Relaxed surfaces of PrNi2Sb2 (P4/nmm)

Miller indices refer to the conventional cell with roughly a = 4.5 Å, c = 9.9 Å. A slab's termination, or an adsorbate's site, needn't be the most stable one. Unless it was free, the lattice is the bulk crystal's, which may come from another functional.

A (100) slab (8 Ni, 4 Pr and 8 Sb atoms), relaxed in RPBE:
20
Lattice="4.5274 0 0 0 10.1795 0 0 0 22.3511" pbc="T T F"
Sb 1.132 5.007 7.436
Sb 3.396 8.891 7.574
Ni 3.396 6.275 7.833
Pr 3.396 2.479 8.106
Ni 1.132 10.014 8.219
Ni 3.396 0.023 9.805
Ni 1.132 3.884 9.915
Pr 1.132 7.634 9.873
Sb 3.396 5.103 10.043
Sb 1.132 1.315 10.274
Sb 3.396 8.865 12.077
Sb 1.132 5.076 12.308
Ni 3.396 6.296 12.436
Pr 3.396 2.546 12.478
Ni 1.132 10.157 12.546
Ni 3.396 0.166 14.132
Pr 1.132 7.7 14.245
Ni 1.132 3.904 14.518
Sb 1.132 1.289 14.777
Sb 3.396 5.173 14.915

A (100) slab with C added as an adsorbate (1 C, 16 Ni, 8 Pr and 16 Sb atoms), relaxed in RPBE with the first 20 atoms held:
41
Lattice="9.0548 0 0 0 10.1795 0 0 0 22.3511" pbc="T T F"
Sb 1.132 5.007 6.186
Sb 5.659 5.007 6.186
Sb 3.396 8.891 6.324
Sb 7.923 8.891 6.324
Ni 3.396 6.275 6.583
Ni 7.923 6.275 6.583
Pr 3.396 2.479 6.856
Pr 7.923 2.479 6.856
Ni 1.132 10.014 6.969
Ni 5.659 10.014 6.969
Ni 3.396 0.023 8.555
Ni 7.923 0.023 8.555
Pr 1.132 7.634 8.623
Pr 5.659 7.634 8.623
Ni 1.132 3.884 8.665
Ni 5.659 3.884 8.665
Sb 3.396 5.103 8.793
Sb 7.923 5.103 8.793
Sb 1.132 1.315 9.024
Sb 5.659 1.315 9.024
Sb 3.445 8.843 10.837
Sb 7.874 8.843 10.837
Sb 1.132 5.081 10.986
Sb 5.659 5.034 11.081
Ni 3.423 6.272 11.177
Ni 7.895 6.272 11.177
Ni 1.132 10.066 11.181
Ni 5.659 0.017 11.299
Pr 3.378 2.543 11.329
Pr 7.941 2.543 11.329
Ni 2.994 0.15 12.959
Ni 8.324 0.15 12.959
Pr 1.132 7.526 13.016
Pr 5.659 7.721 13.021
C 1.132 10.046 13.081
Ni 5.659 3.834 13.296
Ni 1.132 4.181 13.303
Sb 5.659 1.207 13.552
Sb 3.469 5.206 13.695
Sb 7.85 5.206 13.695
Sb 1.132 1.823 14.117

A (100) slab with CH3 added as an adsorbate (1 C, 3 H, 16 Ni, 8 Pr and 16 Sb atoms), relaxed in RPBE with the first 20 atoms held:
44
Lattice="9.0548 0 0 0 10.1795 0 0 0 22.3511" pbc="T T F"
Sb 1.132 5.007 6.186
Sb 5.659 5.007 6.186
Sb 3.396 8.891 6.324
Sb 7.923 8.891 6.324
Ni 3.396 6.275 6.583
Ni 7.923 6.275 6.583
Pr 3.396 2.479 6.856
Pr 7.923 2.479 6.856
Ni 1.132 10.014 6.969
Ni 5.659 10.014 6.969
Ni 3.396 0.023 8.555
Ni 7.923 0.023 8.555
Pr 1.132 7.634 8.623
Pr 5.659 7.634 8.623
Ni 1.132 3.884 8.665
Ni 5.659 3.884 8.665
Sb 3.396 5.103 8.793
Sb 7.923 5.103 8.793
Sb 1.132 1.315 9.024
Sb 5.659 1.315 9.024
Sb 7.924 8.849 10.848
Sb 3.396 8.903 10.813
Sb 1.135 5.099 11.054
Sb 5.656 5.099 11.054
Pr 7.923 2.555 11.195
Ni 3.396 6.305 11.158
Ni 7.923 6.287 11.156
Pr 3.396 2.437 11.255
Ni 1.136 10.158 11.275
Ni 5.658 10.158 11.275
Ni 7.923 0.193 12.853
Pr 5.499 7.75 13.063
Pr 1.293 7.75 13.062
Ni 1.114 3.874 13.224
Ni 5.678 3.874 13.224
Ni 3.395 9.992 13.163
Sb 1.125 1.287 13.477
Sb 5.666 1.287 13.477
Sb 3.396 5.06 13.598
Sb 7.923 5.172 13.627
C 3.395 8.84 14.882
H 2.531 8.229 15.247
H 4.251 8.219 15.246
H 3.399 9.705 15.564

A (100) slab with CH3 added as an adsorbate (1 C, 3 H, 16 Ni, 8 Pr and 16 Sb atoms), relaxed in RPBE with the first 20 atoms held:
44
Lattice="9.0548 0 0 0 10.1795 0 0 0 22.3511" pbc="T T F"
Sb 1.132 5.007 6.186
Sb 5.659 5.007 6.186
Sb 3.396 8.891 6.324
Sb 7.923 8.891 6.324
Ni 3.396 6.275 6.583
Ni 7.923 6.275 6.583
Pr 3.396 2.479 6.856
Pr 7.923 2.479 6.856
Ni 1.132 10.014 6.969
Ni 5.659 10.014 6.969
Ni 3.396 0.023 8.555
Ni 7.923 0.023 8.555
Pr 1.132 7.634 8.623
Pr 5.659 7.634 8.623
Ni 1.132 3.884 8.665
Ni 5.659 3.884 8.665
Sb 3.396 5.103 8.793
Sb 7.923 5.103 8.793
Sb 1.132 1.315 9.024
Sb 5.659 1.315 9.024
Sb 3.398 8.855 10.81
Sb 7.922 8.854 10.81
Sb 5.659 5.085 11.06
Ni 3.386 6.283 11.148
Ni 7.933 6.283 11.149
Pr 3.404 2.523 11.236
Pr 7.915 2.523 11.236
Sb 1.132 5.008 11.169
Ni 1.132 10.133 11.236
Ni 5.66 10.151 11.28
Ni 3.409 0.129 12.883
Ni 7.91 0.129 12.883
Pr 1.132 7.745 12.991
Pr 5.66 7.748 12.996
Ni 5.66 3.87 13.251
Sb 1.132 1.16 13.511
Sb 5.66 1.256 13.528
Ni 1.133 3.875 13.549
Sb 3.442 5.201 13.614
Sb 7.878 5.201 13.615
C 1.135 3.755 15.559
H 0.236 3.219 15.892
H 2.033 3.215 15.891
H 1.138 4.766 15.99

A (100) slab (16 Ni, 8 Pr and 16 Sb atoms), relaxed in RPBE with the first 20 atoms held:
40
Lattice="9.0548 0 0 0 10.1795 0 0 0 22.3511" pbc="T T F"
Sb 1.132 5.007 6.186
Sb 5.659 5.007 6.186
Sb 3.396 8.891 6.324
Sb 7.923 8.891 6.324
Ni 3.396 6.275 6.583
Ni 7.923 6.275 6.583
Pr 3.396 2.479 6.856
Pr 7.923 2.479 6.856
Ni 1.132 10.014 6.969
Ni 5.659 10.014 6.969
Ni 3.396 0.023 8.555
Ni 7.923 0.023 8.555
Pr 1.132 7.634 8.623
Pr 5.659 7.634 8.623
Ni 1.132 3.884 8.665
Ni 5.659 3.884 8.665
Sb 3.396 5.103 8.793
Sb 7.923 5.103 8.793
Sb 1.132 1.315 9.024
Sb 5.659 1.315 9.024
Sb 3.396 8.866 10.822
Sb 7.923 8.866 10.822
Sb 1.132 5.074 11.059
Sb 5.659 5.074 11.059
Pr 3.396 2.53 11.231
Pr 7.923 2.53 11.231
Ni 3.396 6.292 11.177
Ni 7.923 6.291 11.177
Ni 1.131 10.152 11.295
Ni 5.66 10.152 11.295
Ni 3.396 0.153 12.888
Ni 7.923 0.153 12.889
Pr 1.131 7.7 12.989
Pr 5.66 7.7 12.989
Ni 1.132 3.889 13.258
Ni 5.659 3.889 13.258
Sb 1.132 1.269 13.535
Sb 5.659 1.269 13.535
Sb 3.396 5.16 13.655
Sb 7.923 5.159 13.655
